Relaxed point defects in ZnMg4O5 (I4/m)

Each is one defect in a periodic cell, named by the atoms that it adds and removes. Nearby atoms may have rearranged, and its site needn't be the most stable one. Unless it was free, the lattice is the bulk crystal's, which may come from another functional.

Zn in place of one O atom (Mg40O49Zn11, charge -2, atomic moments summing to 1.2 μB), relaxed in r2SCAN:
100
Lattice="6.6708 6.6708 4.215 -6.6708 0 8.43 10.0062 -3.3354 2.1075" pbc="T T T"
Mg 7.39 -2.027 2.123
Mg 4.716 -0.693 2.101
Zn 0.003 -0.002 2.108
Mg 2.2 0.757 2.096
O 4.103 1.314 2.099
O 7.405 4.467 4.149
O 7.241 -1.964 4.218
Mg 2.619 -1.309 4.196
Mg 9.258 -1.146 4.205
O 4.631 -0.69 4.221
O 11.382 -0.567 4.203
Zn 6.629 0.001 4.215
O 8.701 0.748 4.199
Mg 4.062 1.353 4.239
Mg 10.7 1.371 4.189
O 5.994 2.001 4.219
Mg 1.318 2.618 4.182
Mg 8.021 2.622 4.189
O 3.338 3.335 4.214
Mg 5.358 4.051 4.246
Zn -0.009 -0.01 4.277
O 2.198 0.743 4.288
O 14.483 2.592 6.246
O 5.33 -2.649 6.34
Mg 7.387 -2.022 6.302
O 2.65 -1.311 6.338
Mg -2.027 -0.69 6.316
Mg 4.666 -0.691 6.326
O 0.007 0.002 6.298
O 6.651 0.002 6.338
Mg 2.028 0.682 6.306
Mg 8.66 0.711 6.347
O -2.614 1.315 6.294
O 10.687 1.333 6.315
Mg -0.676 2.028 6.3
Mg 5.981 1.962 6.346
Mg 12.62 1.982 6.295
O 7.98 2.585 6.336
O 1.304 2.66 6.319
Zn 3.32 3.286 6.315
Zn 10.053 3.332 6.319
O 5.299 3.901 6.332
O 12.05 4.024 6.313
Mg 7.423 4.478 6.331
O 9.44 5.298 6.317
Mg 4.476 5.914 6.332
O 9.276 -1.135 6.386
O 4.044 1.276 6.357
O -4.454 0.749 8.35
Mg 5.366 -2.647 8.434
O 0.689 -2.025 8.411
Mg 2.65 -1.309 8.429
O -1.991 -0.688 8.41
O 4.638 -0.689 8.428
Zn 0.015 -0.01 8.421
Zn 6.666 -0.017 8.438
O 2.02 0.71 8.378
Mg 4.021 1.333 8.435
Mg 10.674 1.329 8.426
Mg -2.591 1.352 8.397
O -0.668 2.04 8.409
O 5.986 2.003 8.448
O 12.579 2.02 8.436
Mg 1.332 2.653 8.41
O 3.31 3.312 8.433
O 10.017 3.316 8.446
Mg 5.352 4.044 8.415
Mg 11.965 4.027 8.434
O 0.672 4.629 8.448
O 8.709 0.705 8.472
Mg 8.022 2.61 8.476
O 7.416 4.467 8.515
Mg 2.596 5.317 8.46
O 4.458 5.921 8.507
O 2.594 -1.134 10.449
Mg 4.659 -0.71 10.549
O -0.007 0.017 10.518
O 6.701 0.023 10.532
Mg 1.989 0.724 10.488
O 4.024 1.33 10.517
Mg -0.663 2.005 10.538
Mg 5.99 2.001 10.529
O 1.302 2.629 10.493
Zn 9.995 3.344 10.542
Zn 3.344 3.351 10.528
O -1.299 4.009 10.539
O 5.372 4.023 10.536
Mg 7.36 4.644 10.535
Mg 8.679 0.681 10.555
O 7.991 2.624 10.587
Mg 0.68 4.642 10.558
O 2.618 5.355 10.563
Zn 6.691 0.048 12.65
O 5.967 2.058 12.608
O 3.359 3.331 12.627
Mg 5.344 4.025 12.638
Mg 7.982 2.652 12.658
O 10.003 3.333 12.665
Mg 2.621 5.357 12.663
Zn 10.013 3.348 14.684

Zn in place of one O atom (Mg40O49Zn11, charge -4), loosely relaxed in r2SCAN:
100
Lattice="6.6708 6.6708 4.215 -6.6708 0 8.43 10.0062 -3.3354 2.1075" pbc="T T T"
Mg 7.413 -2.048 2.138
Mg 4.726 -0.7 2.1
Zn 0.007 -0.004 2.097
Mg 2.169 0.742 2.102
O 4.106 1.298 2.097
O 7.416 4.427 4.105
O 7.158 -1.908 4.225
Mg 2.593 -1.286 4.18
Mg 9.248 -1.193 4.217
O 4.607 -0.69 4.231
O 11.416 -0.509 4.201
Zn -0.002 0.028 4.234
Zn 6.614 0.004 4.219
O 8.709 0.743 4.199
Mg 4.066 1.357 4.247
Mg 10.699 1.373 4.177
O 5.992 1.991 4.216
Mg 1.311 2.601 4.165
Mg 8.026 2.611 4.187
O 3.338 3.336 4.213
O 2.233 0.769 4.346
Mg 5.367 4.071 4.265
O 14.45 2.569 6.186
Mg 7.407 -2.038 6.293
O 2.647 -1.311 6.35
Mg -2.026 -0.688 6.316
Mg 4.665 -0.695 6.328
O 0.01 0.006 6.304
Mg 2.029 0.685 6.313
Mg 8.656 0.721 6.349
O -2.601 1.313 6.291
O 10.691 1.341 6.318
Mg -0.675 2.03 6.303
Mg 12.618 1.977 6.286
O 7.973 2.586 6.336
O 1.297 2.668 6.331
Zn 3.323 3.284 6.316
Zn 10.068 3.328 6.315
O 5.266 3.842 6.335
O 12.075 4.022 6.303
Mg 7.435 4.521 6.319
O 9.524 5.238 6.311
Mg 4.508 5.934 6.329
O 5.323 -2.647 6.35
O 9.265 -1.097 6.431
O 6.65 0.006 6.357
O 4.055 1.253 6.375
Mg 5.982 1.96 6.356
O -4.418 0.77 8.306
Mg 5.365 -2.649 8.434
O 0.691 -2.024 8.398
Mg 2.652 -1.316 8.431
O -1.984 -0.69 8.4
O 4.633 -0.693 8.425
Zn 0.02 -0.014 8.419
Zn 6.663 -0.022 8.441
O 2.021 0.717 8.372
Mg 4.025 1.333 8.437
Mg 10.679 1.33 8.428
Mg -2.585 1.354 8.398
O -0.672 2.047 8.408
O 12.578 2.036 8.437
Mg 1.333 2.651 8.412
O 3.299 3.306 8.446
Mg 11.954 4.033 8.434
Mg 5.37 4.073 8.397
O 0.676 4.622 8.45
O 8.719 0.719 8.482
O 5.984 2.009 8.455
Mg 8.026 2.61 8.476
O 10.024 3.307 8.463
O 7.43 4.443 8.549
Mg 2.589 5.314 8.46
O 4.422 5.902 8.551
O 2.579 -1.112 10.414
O -0.013 0.025 10.503
O 6.712 0.029 10.519
Mg 1.985 0.722 10.488
O 4.027 1.324 10.509
Mg -0.668 2.004 10.537
Mg 5.985 2.002 10.527
O 1.292 2.614 10.483
Zn 9.99 3.349 10.545
Zn 3.346 3.357 10.525
O -1.293 4.001 10.526
O 5.377 4.027 10.539
Mg 7.357 4.652 10.531
Mg 4.642 -0.739 10.567
Mg 8.678 0.682 10.553
O 7.99 2.616 10.592
Mg 0.678 4.64 10.557
O 2.605 5.358 10.567
Zn 6.688 0.05 12.649
O 5.956 2.08 12.589
Mg 7.98 2.65 12.649
O 3.36 3.325 12.607
Mg 5.343 4.029 12.636
O 9.999 3.33 12.66
Mg 2.595 5.376 12.676
Zn 10 3.322 14.728

Zn in place of one O atom (Mg40O49Zn11, charge +3, atomic moments summing to 0.6 μB), loosely relaxed in r2SCAN:
100
Lattice="6.6708 6.6708 4.215 -6.6708 0 8.43 10.0062 -3.3354 2.1075" pbc="T T T"
Mg 7.245 -1.938 2.046
Mg 4.678 -0.661 2.12
Mg 2.147 0.755 2.119
O 4.057 1.327 2.123
O 6.687 0.003 2.158
Zn 9.165 -2.967 3.27
O 7.559 -2.159 4.207
Mg 2.637 -1.324 4.21
O 4.651 -0.687 4.205
O 11.298 -0.698 4.23
Zn 6.615 0.092 4.225
O 1.995 0.677 4.181
O 8.678 0.791 4.233
Mg 4.023 1.35 4.225
Mg 10.712 1.407 4.222
O 5.983 2.063 4.233
Mg 1.352 2.66 4.245
Mg 8.013 2.668 4.216
O 3.328 3.341 4.24
O 10.027 3.351 4.236
Mg 5.319 4.006 4.228
O 7.377 4.612 4.233
Zn -0.005 -0.004 4.316
Mg 9.332 -0.96 4.393
O 5.401 -2.651 6.278
Mg 7.38 -2.004 6.32
O 2.65 -1.302 6.308
O 9.341 -1.322 6.334
Mg -1.989 -0.689 6.344
Mg 4.67 -0.682 6.306
O 0 -0.011 6.341
O 6.688 -0.019 6.284
Mg 1.99 0.654 6.335
O -2.623 1.306 6.313
O 4.011 1.287 6.32
O 10.665 1.289 6.32
Mg -0.678 1.997 6.345
Mg 5.976 1.988 6.337
Mg 12.613 1.984 6.333
O 1.29 2.62 6.327
O 7.964 2.645 6.341
Zn 3.27 3.228 6.334
Zn 10.005 3.317 6.338
O 5.375 4.037 6.343
O 12.024 4.025 6.348
Mg 7.391 4.545 6.34
O 9.267 5.416 6.314
Mg 8.645 0.735 6.384
O 14.63 2.643 6.383
Mg 4.349 5.715 6.525
Mg 5.446 -2.588 8.312
O 0.696 -2.034 8.447
Mg 2.659 -1.33 8.405
O 4.647 -0.701 8.432
Zn 0.007 0.016 8.433
Zn 6.675 0.009 8.439
O -4.558 0.717 8.446
O 8.686 0.677 8.436
Mg 4.019 1.322 8.442
Mg 10.641 1.313 8.44
Mg -2.603 1.358 8.427
O -0.67 2.03 8.447
O 5.984 2.022 8.432
O 12.528 1.999 8.449
Mg 1.331 2.632 8.419
O 3.327 3.34 8.426
O 9.962 3.349 8.415
Mg 11.932 4.001 8.43
O 0.655 4.624 8.422
O 7.319 4.69 8.397
O -1.996 -0.678 8.451
O 2.037 0.661 8.453
Mg 7.989 2.652 8.45
Mg 5.334 3.979 8.475
Mg 2.576 5.308 8.488
O 4.636 5.963 8.46
Mg 0.682 4.573 10.442
Mg 4.697 -0.655 10.546
Mg 1.997 0.719 10.538
Mg 8.655 0.683 10.536
Mg -0.674 2.009 10.549
Mg 5.996 1.993 10.545
O 1.313 2.655 10.534
O 7.96 2.663 10.529
Zn 3.348 3.326 10.54
Zn 9.982 3.341 10.481
O 2.66 -1.329 10.61
O 6.676 0.001 10.558
O 4.017 1.299 10.556
O -1.292 4.041 10.557
O 5.363 4.012 10.553
Mg 7.351 4.669 10.551
O 2.617 5.392 10.568
Zn 0.532 6.454 12.188
O 10.001 3.349 12.533
Mg 8.002 2.657 12.626
Mg 5.356 4.014 12.644
Zn 6.7 0.033 12.657
O 6.002 2.037 12.672
Mg 2.781 5.286 12.672

Zn in place of one O atom (Mg40O49Zn11, charge -1, atomic moments summing to 0.6 μB), relaxed in r2SCAN:
100
Lattice="6.6708 6.6708 4.215 -6.6708 0 8.43 10.0062 -3.3354 2.1075" pbc="T T T"
Mg 7.387 -2.02 2.117
Mg 4.697 -0.679 2.104
Zn 0.005 -0.003 2.106
O 6.67 0.004 2.111
Mg 2.208 0.826 2.097
O 4.108 1.322 2.102
O 7.391 -2.054 4.212
Mg 2.621 -1.316 4.202
Mg 9.316 -1.101 4.2
O 4.659 -0.704 4.209
O 11.384 -0.56 4.204
Zn 6.655 -0.005 4.213
O 8.702 0.754 4.199
Mg 4.066 1.349 4.237
Mg 10.704 1.391 4.196
O 5.997 2.005 4.22
Mg 1.325 2.632 4.195
Mg 8.016 2.629 4.188
O 3.338 3.335 4.214
Mg 5.351 4.037 4.232
O 7.396 4.489 4.17
Zn -0.009 -0.021 4.302
O 2.185 0.732 4.261
O 5.343 -2.651 6.324
Mg 7.39 -2.026 6.305
O 2.651 -1.314 6.329
Mg -2.029 -0.693 6.318
Mg 4.668 -0.698 6.321
O 0.004 -0.004 6.301
O 6.659 -0.016 6.313
Mg 2.026 0.677 6.305
Mg 8.665 0.703 6.346
O -2.617 1.311 6.296
O 4.038 1.268 6.346
O 10.685 1.329 6.314
Mg 5.977 1.943 6.338
Mg -0.675 2.024 6.301
Mg 12.616 1.985 6.298
O 7.979 2.578 6.336
O 14.496 2.603 6.273
O 1.302 2.653 6.316
Zn 3.309 3.272 6.314
Zn 10.025 3.339 6.322
O 5.297 3.894 6.331
O 12.021 4.038 6.326
Mg 7.365 4.432 6.335
O 9.289 5.389 6.322
Mg 4.468 5.846 6.33
O 9.285 -1.157 6.365
Mg 5.368 -2.644 8.431
O 0.688 -2.022 8.42
Mg 2.652 -1.306 8.427
O -2.004 -0.685 8.426
O 4.643 -0.688 8.425
Zn 0.012 -0.007 8.429
Zn 6.669 -0.016 8.436
O -4.475 0.749 8.373
O 2.02 0.704 8.385
Mg 4.019 1.333 8.433
Mg 10.669 1.329 8.423
Mg -2.594 1.353 8.398
O -0.665 2.034 8.414
O 5.986 1.998 8.441
O 12.574 2.013 8.432
Mg 1.332 2.654 8.411
O 3.31 3.313 8.429
O 10.011 3.329 8.423
Mg 5.34 4.023 8.428
Mg 11.983 4.013 8.431
O 0.67 4.636 8.443
O 8.706 0.697 8.464
Mg 8.017 2.609 8.476
O 7.402 4.48 8.495
Mg 2.598 5.316 8.458
O 4.48 5.921 8.484
Zn 3.345 -3.313 10.447
O 2.608 -1.148 10.469
Mg 4.67 -0.689 10.536
O 6.7 0.022 10.536
Mg 1.993 0.724 10.489
O 4.024 1.336 10.523
Mg -0.658 2.005 10.541
Mg 5.992 2.002 10.532
O 1.305 2.636 10.501
Zn 9.998 3.342 10.535
Zn 3.34 3.35 10.529
O -1.297 4.017 10.541
O 5.366 4.022 10.54
Mg 7.358 4.64 10.536
Mg 8.68 0.681 10.553
O 7.991 2.63 10.58
Mg 0.68 4.645 10.556
O 2.621 5.359 10.561
Zn 6.703 0.063 12.65
O 5.972 2.066 12.619
Mg 5.341 4.032 12.643
Mg 7.984 2.657 12.659
O 3.351 3.35 12.651
O 10.005 3.338 12.663
Mg 2.618 5.361 12.66

Zn in place of one O atom (Mg40O49Zn11, charge -3, atomic moments summing to 0.6 μB), loosely relaxed in r2SCAN:
100
Lattice="6.6708 6.6708 4.215 -6.6708 0 8.43 10.0062 -3.3354 2.1075" pbc="T T T"
Mg 7.396 -2.028 2.128
Mg 4.71 -0.693 2.101
Zn 0.003 -0.001 2.111
Mg 2.178 0.771 2.098
O 4.103 1.304 2.099
O 7.42 4.446 4.117
O 7.231 -1.962 4.221
Mg 2.614 -1.308 4.191
Mg 9.275 -1.155 4.215
O 4.627 -0.696 4.224
O 11.414 -0.527 4.202
Zn 6.63 -0.004 4.215
O 8.709 0.749 4.2
Mg 4.062 1.352 4.24
Mg 10.705 1.378 4.187
O 5.99 1.997 4.217
Mg 1.313 2.615 4.173
Mg 8.021 2.615 4.185
O 3.338 3.335 4.214
Zn 0.001 0.023 4.255
O 2.209 0.743 4.302
Mg 5.364 4.055 4.255
O 14.472 2.592 6.232
O 5.331 -2.648 6.344
Mg 7.391 -2.024 6.302
O 2.649 -1.312 6.344
Mg -2.025 -0.688 6.311
Mg 4.665 -0.697 6.328
O 0.009 0.004 6.296
O 6.649 0 6.342
Mg 2.029 0.679 6.307
O -2.612 1.308 6.298
O 10.691 1.336 6.318
Mg -0.679 2.031 6.306
Mg 5.976 1.956 6.348
Mg 12.619 1.983 6.294
O 7.972 2.583 6.335
O 1.3 2.659 6.321
Zn 3.316 3.277 6.315
Zn 10.052 3.337 6.319
O 5.268 3.861 6.333
O 12.054 4.029 6.311
Mg 7.406 4.487 6.321
O 9.451 5.295 6.315
Mg 4.498 5.901 6.331
O 9.261 -1.114 6.418
Mg 8.66 0.718 6.35
O 4.045 1.255 6.36
O -4.447 0.749 8.345
Mg 5.364 -2.649 8.439
O 0.69 -2.024 8.405
Mg 2.65 -1.312 8.432
O -1.992 -0.689 8.405
O 4.635 -0.695 8.43
Zn 0.017 -0.009 8.42
Zn 6.664 -0.018 8.44
O 2.02 0.714 8.373
Mg 4.021 1.332 8.436
Mg 10.677 1.33 8.426
Mg -2.594 1.351 8.399
O -0.673 2.043 8.41
O 12.579 2.03 8.436
Mg 1.333 2.652 8.41
O 3.306 3.312 8.442
O 10.023 3.315 8.448
Mg 11.97 4.026 8.434
Mg 5.365 4.056 8.406
O 0.677 4.626 8.447
O 8.715 0.714 8.479
O 5.983 2.006 8.45
Mg 8.023 2.61 8.477
O 7.431 4.457 8.532
Mg 2.598 5.317 8.457
O 4.451 5.921 8.512
O 2.579 -1.124 10.432
O -0.013 0.018 10.516
O 6.705 0.022 10.524
Mg 1.988 0.724 10.488
O 4.027 1.327 10.515
Mg -0.667 2.004 10.538
Mg 5.989 2.002 10.528
O 1.295 2.619 10.486
Zn 9.993 3.344 10.543
Zn 3.345 3.352 10.526
O -1.296 4.01 10.536
O 5.375 4.029 10.534
Mg 7.36 4.647 10.532
Mg 4.645 -0.723 10.559
Mg 8.678 0.682 10.555
O 7.99 2.62 10.591
Mg 0.683 4.639 10.552
O 2.616 5.361 10.559
Zn 6.695 0.058 12.65
O 5.966 2.08 12.604
O 3.362 3.333 12.623
Mg 5.345 4.032 12.636
Mg 7.981 2.655 12.657
O 10.001 3.331 12.665
Mg 2.616 5.358 12.664
Zn 10.005 3.317 14.703

One O vacancy (Mg96O119Zn24, charge +2), relaxed in r2SCAN:
239
Lattice="0 13.3416 0 -13.3416 0 0 -6.6708 6.6708 12.645" pbc="T T T"
O -11.363 0.67 0.045
O -4.623 0.679 0.01
Mg -2.657 1.335 0.001
O -7.343 2.03 0
O -0.67 1.979 0.045
Mg -12.007 2.655 0.001
O -10.011 3.316 0.017
O -3.316 3.332 0.017
O -12.663 4.622 0.01
O -5.976 4.637 0.004
O -8.704 5.976 0.004
O -2.03 5.999 0
Zn -6.669 6.669 0.006
O -11.312 7.343 0
O -4.638 7.366 0.004
O -7.366 8.704 0.004
O -0.679 8.721 0.011
O -10.027 10.011 0.018
O -3.331 10.026 0.017
Mg -1.335 10.688 0.001
O -6 11.312 0
O -12.674 11.366 0.046
Mg -10.688 12.009 0.001
O -8.721 12.663 0.01
O -1.982 12.673 0.044
O -9.278 1.317 2.108
O -2.576 1.257 2.107
Mg -7.33 2.007 2.108
Mg -14.093 2.179 2.108
O -12.085 2.575 2.108
O -5.345 2.647 2.108
Zn -9.968 3.37 2.108
Zn -3.371 3.374 2.107
O -7.962 4.02 2.108
O -1.316 4.064 2.107
Mg -12.661 4.693 2.107
Mg -5.99 4.679 2.108
O -10.694 5.345 2.107
O -4.02 5.38 2.107
Mg -8.663 5.99 2.107
Mg -2.008 6.012 2.107
O -13.342 6.671 2.107
O -6.671 6.671 2.107
Mg -11.334 7.329 2.108
Mg -4.679 7.351 2.108
O -9.321 7.962 2.108
O -2.648 7.997 2.107
Mg -14.023 8.648 2.108
Mg -7.352 8.663 2.107
O -12.025 9.278 2.108
O -5.38 9.322 2.108
Zn -9.971 9.968 2.109
Zn -3.374 9.971 2.108
O -7.997 10.694 2.108
O -1.257 10.766 2.108
Mg -12.59 11.162 2.108
Mg -6.013 11.335 2.107
O -4.065 12.025 2.108
O -10.766 12.085 2.108
Mg -2.181 12.59 2.108
Mg -8.648 12.661 2.108
O -6.671 13.342 2.107
Mg -4.694 14.022 2.108
Mg -11.162 14.093 2.108
Mg -12.007 2.654 4.214
Mg -5.328 2.656 4.22
O -10.01 3.316 4.198
O -3.315 3.33 4.197
Mg -14.684 4.044 4.23
Mg -7.993 4.015 4.217
O -12.662 4.621 4.204
O -5.976 4.638 4.211
Mg -10.684 5.328 4.22
Mg -4.016 5.348 4.217
O -15.371 5.999 4.215
O -8.704 5.976 4.211
Zn -13.341 6.669 4.22
Zn -6.672 6.672 4.209
O -11.312 7.342 4.215
O -4.638 7.366 4.211
Mg -9.326 7.993 4.217
Mg -2.656 8.012 4.22
O -14.02 8.719 4.205
O -7.366 8.704 4.211
Mg -11.999 9.296 4.231
Mg -5.348 9.326 4.217
O -10.025 10.01 4.199
O -3.331 10.025 4.198
Mg -14.676 10.686 4.214
Mg -8.012 10.685 4.22
O -5.999 11.311 4.215
O -12.672 11.362 4.17
Mg -10.685 12.007 4.215
Mg -4.044 11.999 4.231
O -15.32 12.671 4.17
O -8.719 12.662 4.205
Zn -6.669 13.34 4.221
O -11.36 14.01 4.171
O -4.621 14.02 4.205
Mg -9.297 14.683 4.231
Mg -2.653 14.674 4.214
O -14.009 15.317 4.169
O -7.342 15.37 4.215
Zn -13.337 13.338 4.363
Zn -10.001 3.338 6.328
Zn -3.34 3.338 6.326
O -14.644 4.012 6.312
O -7.975 4.016 6.317
Mg -12.661 4.667 6.324
Mg -5.989 4.669 6.317
O -10.693 5.356 6.317
O -4.016 5.366 6.316
Mg -15.343 5.997 6.325
Mg -8.672 5.988 6.317
O -13.342 6.67 6.317
O -6.671 6.671 6.311
Mg -11.34 7.343 6.325
Mg -4.669 7.352 6.317
O -15.99 7.984 6.317
O -9.326 7.975 6.316
Mg -14.022 8.674 6.324
Mg -7.352 8.672 6.317
O -12.039 9.328 6.313
O -5.366 9.325 6.316
Zn -9.999 10.001 6.33
Zn -3.338 10.001 6.328
O -14.639 10.703 6.314
O -7.984 10.693 6.318
Mg -5.997 11.34 6.326
O -10.703 12.042 6.314
O -4.012 12.039 6.313
Mg -8.673 12.661 6.325
O -6.67 13.341 6.318
Mg -4.667 14.022 6.324
O -15.978 14.64 6.313
O -9.328 14.643 6.314
Mg -7.343 15.343 6.326
O -12.042 15.979 6.314
O -5.357 15.99 6.317
Mg -12.657 11.33 6.353
Mg -15.351 12.658 6.352
O -13.34 13.341 6.355
Mg -11.33 14.025 6.353
Mg -14.024 15.351 6.353
O -12.658 4.639 8.43
O -5.985 4.639 8.422
Mg -17.356 5.337 8.422
Mg -10.689 5.335 8.425
O -15.374 5.987 8.43
O -8.704 5.985 8.422
Zn -13.343 6.671 8.429
Zn -6.673 6.672 8.397
O -11.31 7.355 8.43
O -4.639 7.357 8.422
Mg -15.996 8.007 8.425
Mg -9.328 8.005 8.422
O -14.026 8.703 8.429
O -7.358 8.704 8.422
Mg -12.006 9.324 8.434
Mg -5.337 9.328 8.422
O -16.677 10.006 8.43
O -10.006 10.006 8.43
Mg -14.676 10.685 8.438
Mg -8.007 10.688 8.426
O -12.655 11.309 8.438
O -5.986 11.31 8.431
Mg -17.358 12.006 8.434
Mg -10.685 12.008 8.438
O -15.373 12.656 8.438
O -8.703 12.657 8.43
Zn -6.671 13.342 8.431
O -11.309 14.028 8.438
O -4.639 14.026 8.43
Mg -15.998 14.676 8.438
Mg -9.324 14.678 8.435
O -14.027 15.373 8.438
O -7.355 15.374 8.431
Mg -12.008 15.998 8.437
Mg -5.335 15.996 8.426
O -16.677 16.677 8.43
O -10.006 16.677 8.43
Mg -14.678 17.358 8.434
Mg -8.005 17.356 8.423
Zn -13.34 13.34 8.463
Mg -15.345 5.99 10.536
Mg -8.682 5.987 10.507
O -13.343 6.671 10.542
O -6.672 6.672 10.505
Mg -18.003 7.355 10.507
Mg -11.339 7.352 10.536
O -16 7.974 10.547
O -9.309 7.97 10.546
Mg -14.015 8.673 10.534
Mg -7.356 8.682 10.507
O -18.714 9.309 10.546
O -12.028 9.319 10.542
Zn -16.675 10.012 10.531
Zn -10.013 10.011 10.531
O -14.647 10.687 10.544
O -7.974 10.684 10.547
Mg -12.66 11.34 10.543
Mg -5.99 11.339 10.536
O -17.364 12.028 10.543
O -10.687 12.037 10.544
Mg -15.343 12.66 10.543
Mg -8.672 12.669 10.535
O -13.341 13.342 10.549
O -6.671 13.342 10.543
Mg -18.01 14.015 10.535
Mg -11.34 14.024 10.543
O -15.997 14.646 10.544
O -9.319 14.656 10.543
Mg -14.024 15.343 10.543
Mg -7.352 15.345 10.536
O -18.71 16.001 10.548
O -12.037 15.997 10.543
Zn -16.672 16.674 10.534
Zn -10.011 16.674 10.532
O -14.656 17.364 10.543
O -7.97 17.375 10.546
Mg -12.669 18.011 10.534
Mg -5.988 18.003 10.508
O -17.376 18.714 10.547
O -10.685 18.711 10.546
Zn -6.676 6.675 12.497
Zn -13.343 6.672 12.638
Mg -15.969 8.013 12.629
Mg -12 9.327 12.64
Mg -14.665 10.686 12.643
Mg -8.013 10.716 12.629
Mg -17.356 12 12.64
Mg -10.686 12.02 12.643
Zn -6.671 13.343 12.639
Mg -15.997 14.664 12.643
Mg -9.328 14.685 12.64
Mg -18.67 15.968 12.63
Mg -12.02 15.998 12.643
Mg -14.685 17.356 12.64
Mg -10.716 18.671 12.629
